Relaxed surfaces of BaLaPd2Sb2 (P-3m1)

Miller indices refer to the conventional cell with roughly a = 4.6 Å, c = 9.1 Å. A slab's termination, or an adsorbate's site, needn't be the most stable one. Unless it was free, the lattice is the bulk crystal's, which may come from another functional.

A (11-24) slab (7 Ba, 7 La, 14 Pd and 14 Sb atoms), relaxed in r2SCAN+rVV10:
42
Lattice="7.9513 0 0 0 12.8814 0 0 0 25.786" pbc="T T F"
Sb 6.657 3.262 7.927
Ba 7.84 6.654 8.088
La 0.13 0.186 8.194
Pd 1.249 2.85 8.155
Sb 1.145 9.921 8.176
Pd 6.655 10.413 9.306
Pd 5.488 1.402 9.42
Sb 2.843 1.366 9.6
Ba 3.969 4.711 9.568
Sb 5.196 8.11 9.737
Pd 2.523 8.207 9.716
La 3.717 11.114 9.838
Sb 6.587 12.511 11.055
Pd 1.331 12.606 11.148
Ba 0.062 3.05 11.287
Sb 1.379 6.356 11.282
Pd 6.627 6.511 11.324
La 0.072 9.399 11.51
Pd 5.293 10.969 12.791
Ba 3.976 1.429 12.893
Sb 5.322 4.732 12.854
La 3.976 7.87 12.893
Sb 2.629 11.008 12.932
Pd 2.658 4.771 12.995
La 7.879 6.341 14.276
Pd 1.324 9.229 14.462
Sb 6.572 9.384 14.504
Ba 7.89 12.69 14.499
Pd 6.621 3.134 14.638
Sb 1.364 3.229 14.731
La 4.234 4.626 15.948
Sb 2.755 7.63 16.049
Pd 5.428 7.533 16.07
Sb 5.109 1.492 16.186
Ba 3.983 11.029 16.218
Pd 2.463 1.456 16.366
Pd 1.296 5.326 16.48
Pd 6.702 0.008 17.631
La 7.821 2.673 17.592
Sb 6.806 5.819 17.61
Ba 0.111 9.086 17.698
Sb 1.294 12.478 17.859

A (11-21) slab (10 Ba, 10 La, 20 Pd and 20 Sb atoms), relaxed in r2SCAN+rVV10:
60
Lattice="10.1345 0 0 3.8961 14.6278 0 0 0 26.9233" pbc="T T F"
Ba 0.148 0.085 8.13
Sb 8.749 10.975 8.374
Sb 1.476 3.279 8.492
Pd 7.166 12.998 8.89
Pd 11.358 5.912 9.025
La 11.058 8.98 9.107
La 4.039 1.324 9.343
Sb 7.108 0.202 9.403
Sb 3.654 7.195 9.378
Pd 3.71 4.502 9.494
Pd 11.041 12.148 9.475
Ba 8.17 3.525 10.008
Ba 5.263 10.509 10.014
Sb 9.195 6.789 10.57
Pd 8.337 9.37 10.58
Pd 1.119 1.908 10.75
Sb 5.858 14.004 10.91
La 8.957 12.52 11.382
La 1.879 5.08 11.587
Pd 2.848 8.341 11.635
Sb 12.015 10.822 11.622
Pd 5.883 1.025 11.684
Sb 4.92 3.509 11.732
Ba 6.016 6.824 12.18
Ba 12.87 14.13 12.4
Sb 10.007 2.775 12.934
Pd 9.181 5.409 12.91
Sb 7.154 10.134 12.886
Pd 6.078 12.623 13.14
La 10.071 8.597 13.365
La 2.92 1.265 13.558
Pd 10.809 11.867 13.783
Pd 3.81 4.454 14.013
Sb 2.984 7.088 13.99
Sb 9.733 14.356 14.037
Ba 4.018 10.36 14.523
Ba 6.975 3.038 14.744
Sb 8.071 6.353 15.191
Pd 7.108 8.837 15.239
Pd 10.143 1.521 15.289
La 11.112 4.782 15.337
Sb 4.872 13.668 15.302
La 7.93 11.97 15.542
Sb 11.029 10.486 16.013
Pd 11.872 7.955 16.174
Pd 4.654 0.492 16.343
Sb 3.796 3.073 16.353
Ba 4.821 6.338 16.916
Ba 11.624 13.981 16.909
Pd 9.281 5.36 17.43
Pd 5.846 12.342 17.448
Sb 9.337 2.667 17.546
Sb 5.883 9.66 17.521
La 8.952 8.538 17.581
La 1.933 0.883 17.816
Pd 1.633 3.95 17.898
Pd 9.721 11.492 18.033
Sb 11.515 6.583 18.432
Sb 8.138 13.515 18.55
Ba 2.708 9.777 18.793

A (21-31) slab (14 Ba, 14 La, 28 Pd and 28 Sb atoms), relaxed in r2SCAN+rVV10:
84
Lattice="12.0356 0 0 3.7232 18.4861 0 0 0 26.176" pbc="T T F"
La 7.08 15.52 8.271
Sb 14.097 12.683 8.522
Pd 4.443 14.051 8.532
Sb 6.345 3.494 8.598
Pd 8.71 4.76 8.559
Sb 6.719 12.383 8.557
Ba 10.442 12.416 8.746
Sb 10.878 3.248 8.751
Ba 2.569 3.31 8.793
Pd 8.564 2.027 9.312
Pd 4.325 11.291 9.251
La 13.669 9.653 9.699
La 5.878 0.442 9.772
Sb 8.855 7.127 9.751
Sb 4.526 16.477 9.845
Pd 6.51 18.231 9.835
Pd 10.602 9.095 9.886
Ba 5.335 6.818 9.958
Ba 13.209 15.969 9.983
Sb 1.771 6.414 10.092
Sb 9.703 15.638 10.052
Pd 7.792 13.794 10.606
Pd 11.973 4.576 10.691
Pd 13.223 12.67 11.049
Pd 5.334 3.419 11.054
La 4.46 13.306 11.198
La 8.61 4.061 11.267
Ba 7.83 10.294 11.419
Ba 12.014 1.057 11.53
Sb 3.532 1.562 11.624
Sb 4.387 9.911 11.615
Sb 8.575 0.664 11.692
Sb 11.399 10.831 11.667
Pd 10.43 17.288 12.043
Pd 2.515 8.096 12.072
La 11.278 7.395 12.256
La 7.096 16.643 12.346
Pd 8.035 6.943 12.356
Pd 3.861 16.181 12.474
Sb 6.012 5.145 12.965
Sb 13.901 14.35 13.013
Ba 2.626 4.601 13.088
Ba 10.506 13.844 13.088
Sb 11.276 4.057 13.211
Sb 7.111 13.338 13.163
Pd 5.115 11.508 13.702
Pd 9.253 2.259 13.82
La 13.916 11.045 13.83
La 6.011 1.807 13.92
Pd 2.738 1.106 14.104
Pd 10.581 10.4 14.133
Sb 8.713 8.538 14.484
Sb 9.613 16.857 14.509
Sb 1.721 7.64 14.552
Ba 5.275 8.146 14.646
Sb 4.589 17.777 14.561
Ba 13.182 17.394 14.757
La 8.678 5.141 14.909
La 4.516 14.382 14.978
Pd 11.955 5.783 15.122
Pd 7.788 15.018 15.127
Pd 5.316 4.626 15.485
Pd 13.22 13.894 15.57
Sb 3.482 2.788 16.084
Sb 11.309 12.05 16.124
Ba 11.953 2.384 16.218
Ba 7.802 11.719 16.193
Pd 6.687 0.107 16.29
Pd 2.467 9.458 16.341
Sb 4.45 11.211 16.331
Sb 8.434 2.075 16.425
La 11.411 8.76 16.404
La 7.342 18.035 16.477
Pd 8.725 7.175 16.864
Pd 4.651 16.398 16.925
Ba 2.684 5.892 17.384
Sb 6.411 5.954 17.425
Ba 10.57 15.272 17.43
Pd 8.578 4.442 17.617
Sb 10.943 5.708 17.578
Pd 4.533 13.637 17.644
Sb 14.293 15.305 17.619
Sb 6.915 15.005 17.654
La 13.932 12.168 17.905

A (0001) slab (4 Ba, 4 La, 8 Pd and 8 Sb atoms), relaxed in r2SCAN+rVV10:
24
Lattice="4.5907 0 0 0 7.9513 0 0 0 33.8703" pbc="T T F"
Ba 0 0.041 8.321
Sb 0 5.249 10.21
Sb 2.295 1.369 10.33
Pd 2.295 6.64 10.417
Pd 0 2.632 10.485
La 2.295 4.006 12.381
La 0 7.92 12.454
Pd 2.295 1.321 14.418
Pd 0 5.303 14.45
Sb 0 2.655 14.507
Sb 2.295 6.62 14.551
Ba 0 0.017 16.942
Ba 2.295 3.958 16.928
Sb 0 5.307 19.319
Sb 2.295 1.321 19.363
Pd 2.295 6.624 19.42
Pd 0 2.655 19.452
La 2.295 4.007 21.417
La 0 7.921 21.489
Pd 2.295 1.344 23.385
Sb 0 2.607 23.54
Pd 0 5.287 23.453
Sb 2.295 6.678 23.66
Ba 2.295 3.935 25.55

A (20-23) slab (14 Ba, 14 La, 28 Pd and 28 Sb atoms), relaxed in r2SCAN+rVV10:
84
Lattice="9.1813 0 0 2.2953 21.6515 0 0 0 27.4376" pbc="T T F"
La 4.891 3.608 8.382
Sb 2.261 16.764 8.536
Sb 6.862 16.75 8.511
Ba 9.119 19.474 8.649
Sb 9.177 0.525 8.686
Ba 4.554 19.456 8.656
Pd 1.978 2.319 8.786
Sb 4.387 0.635 8.871
Pd 8.321 2.967 9.089
La 2.304 13.701 9.572
La 6.905 13.692 9.567
Pd 4.57 15.947 9.619
Pd 9.156 15.946 9.631
Sb 2.327 4.793 9.947
Sb 7.021 5.062 10.191
Ba 4.629 7.797 10.366
Ba 9.254 7.786 10.397
Sb 2.328 10.448 10.542
Sb 6.921 10.433 10.538
Pd 4.623 11.947 10.505
Pd 9.209 11.949 10.513
Pd 2.251 20.862 10.992
Pd 6.846 20.819 11.061
La 6.945 1.621 11.2
Pd 4.672 4.152 11.216
La 2.226 1.59 11.378
Pd 9.315 4.189 11.367
Sb 4.604 14.397 11.783
Sb 9.184 14.395 11.799
Ba 6.869 17.258 12.039
Ba 2.273 17.241 12.059
Sb 4.537 19.947 12.15
Sb 9.156 19.967 12.122
Pd 2.301 8.94 12.798
Pd 6.909 8.951 12.811
Pd 2.311 13.747 12.959
Pd 6.89 13.738 12.984
La 4.634 11.231 13.202
La 9.194 11.228 13.221
Sb 4.598 2.67 13.466
Sb 9.155 2.702 13.562
Ba 2.295 5.351 13.719
Ba 6.886 5.351 13.719
Sb 4.617 7.999 13.875
Sb 9.174 8.031 13.972
La 2.252 21.122 14.235
La 6.873 21.125 14.217
Pd 4.575 18.606 14.478
Pd 9.177 18.615 14.453
Pd 6.863 1.75 14.626
Pd 2.29 1.762 14.64
Sb 2.348 12.406 15.288
Sb 6.911 12.386 15.315
Ba 4.613 15.112 15.379
Ba 9.198 15.095 15.398
Sb 6.883 17.958 15.639
Sb 2.282 17.956 15.655
Pd 4.457 6.512 16.071
La 2.364 9.112 16.06
Pd 9.1 6.55 16.222
La 6.827 9.08 16.237
Pd 4.635 11.49 16.446
Pd 9.221 11.534 16.377
Sb 2.263 0.253 16.896
Sb 6.851 0.269 16.899
Pd 2.263 20.406 16.933
Pd 6.858 20.403 16.925
Ba 4.518 2.915 17.041
Ba 9.143 2.905 17.072
Sb 6.751 5.639 17.247
Sb 2.263 5.909 17.49
Pd 2.316 16.406 17.818
Pd 6.911 16.407 17.806
La 4.582 18.652 17.865
La 9.162 18.661 17.871
Pd 5.451 7.735 18.348
Sb 9.385 10.066 18.567
Pd 2.613 8.383 18.652
Sb 4.595 10.176 18.751
Ba 2.332 12.897 18.781
Ba 6.948 12.879 18.789
Sb 4.625 15.589 18.902
Sb 9.206 15.602 18.927
La 8.881 7.093 19.056

A (11-22) slab (5 Ba, 5 La, 10 Pd and 10 Sb atoms), relaxed in r2SCAN+rVV10:
30
Lattice="7.9513 0 0 0 10.1345 0 0 0 25.8922" pbc="T T F"
Sb 1.474 1.964 8.052
Pd 6.9 1.353 8.424
Ba 0.036 8.474 8.8
La 4.34 2.919 9.045
Pd 1.227 4.138 9.658
Sb 6.729 5.11 9.703
Pd 2.538 0.338 9.929
Sb 5.192 10.098 9.914
Ba 4.02 7.015 10.921
La 7.874 1.926 11.092
Sb 2.726 3.823 11.822
Pd 5.409 3.878 11.769
Sb 1.365 9.093 11.9
Pd 6.591 9.199 12.029
La 3.976 0.908 12.946
Ba 0 5.976 12.946
Pd 1.36 2.752 13.863
Sb 6.586 2.858 13.992
Pd 2.543 8.073 14.124
Sb 5.225 8.128 14.071
La 0.077 10.025 14.8
Ba 3.932 4.936 14.971
Pd 5.414 1.479 15.963
Sb 2.76 1.853 15.978
Sb 1.223 6.841 16.189
Pd 6.724 7.813 16.234
La 3.611 9.032 16.847
Ba 7.916 3.477 17.092
Pd 1.052 0.464 17.468
Sb 6.477 9.987 17.841

A (10-10) slab (4 Ba, 4 La, 8 Pd and 8 Sb atoms), relaxed in r2SCAN+rVV10:
24
Lattice="4.5907 0 0 0 9.0351 0 0 0 30.3773" pbc="T T F"
Sb 0 2.726 7.915
Pd 0 5.408 8.248
Ba 2.295 0.23 8.976
La 2.295 4.534 9.612
Sb 0 6.98 10.429
Pd 0 2.428 10.587
Pd 2.295 6.629 11.807
Sb 2.295 2.303 11.957
La 0 4.505 13.175
Ba 0 9.006 13.258
Sb 2.295 6.546 14.472
Pd 2.295 2.505 14.594
Pd 0 6.53 15.784
Sb 0 2.489 15.905
Ba 2.295 0.029 17.119
La 2.295 4.531 17.202
Sb 0 6.732 18.42
Pd 0 2.406 18.57
Pd 2.295 6.607 19.79
Sb 2.295 2.055 19.948
La 0 4.502 20.765
Ba 0 8.805 21.401
Pd 2.295 3.627 22.129
Sb 2.295 6.309 22.462
